TlSnF3 (R-3)

This crystal was modelled from TlSnCl3 (R-3; itself a constructed crystal) by replacing Cl by F.

The geometry is from rVV10 (our DFT code, 420 eV cutoff) under symmetry constraints. Single-point runs followed with the hybrid HSE06 (our DFT code). Values from r2SCAN+rVV10 (our DFT code) follow a separate relaxation.

Computing times, on virtual CPUs of a shared AMD EPYC server
Method | k-points | One run
rVV10 (our DFT code) | 4×4×4 | 15 s on 1 CPU
r2SCAN+rVV10 (our DFT code) | 4×4×4 | 10 s on 1 CPU
MVS (VASP) | 4×4×4 | not given
r2SCAN0 (VASP) | 2×2×2 | not given
HSE06 (our DFT code) | 2×2×2 | 27 s on 1 CPU
HSE06+BSE (VASP) | 4×4×4 | not given
One run is the wall time to compute the 10-atom cell from scratch, at fixed geometry with those k-points, plus any analysis of its bands, orbitals and charges, which differs between methods. The time of a method with +BSE in its name includes its semilocal bands and screening, but not the run whose gap it borrows.

Spin-orbit coupling is left out of the properties listed below, though the crystal holds Tl. The geometry comes from the rVV10 functional, which tends to make lattice constants too large, by up to about 3%.

The crystal is trigonal (R-3). Its primitive cell in POSCAR format:
TlSnF3
1.0
3.3945 1.9598 5.0712
-3.3945 1.9598 5.0712
0 -3.9197 5.0712
F Sn Tl
6 2 2
Direct
0.9644 0.481 0.7399
0.0355 0.519 0.2601
0.481 0.7399 0.9644
0.519 0.2601 0.0355
0.7399 0.9644 0.481
0.2601 0.0355 0.519
0.635 0.635 0.635
0.365 0.365 0.365
0.8798 0.8798 0.8798
0.1202 0.1202 0.1202

Property | Method and value
Band gap (eV) | rVV10 gives 2.85, HSE06 gives 3.94, r2SCAN+rVV10 gives 2.96
Formation energy (eV/atom) | rVV10 gives −2.197, r2SCAN+rVV10 gives −2.239
Volume per atom (Å³) | rVV10 gives 20.24, r2SCAN+rVV10 gives 19.59
Bulk modulus (GPa) | rVV10 gives 25, r2SCAN+rVV10 gives 25
Harmonic-mean electron mass (m_e) | rVV10 gives 1.026, r2SCAN+rVV10 gives 0.828
Harmonic-mean hole mass (m_e) | rVV10 gives 2.80, r2SCAN+rVV10 gives 3.02

In rVV10 the gap is indirect; the valence edge is mainly Sn s and F p; the conduction edge is mainly Tl p and Sn p. Excitons were added by the Bethe-Salpeter equation (HSE06+BSE, in VASP), on r2SCAN bands moved rigidly to the gap of HSE06. The equation's k-mesh and limited bands can put its refractive index 5% off, or 10% near the absorption edge. HSE06's gap is often 1 to 3 eV too narrow in a wide-gap crystal, and about 1 eV in a thin film, which puts the excitons too low by as much, and an index up to 15% too high. In HSE06+BSE, the mean refractive index at 589 nm is 2.17.

At 0 K, rVV10 finds no imaginary vibration at the zone centre.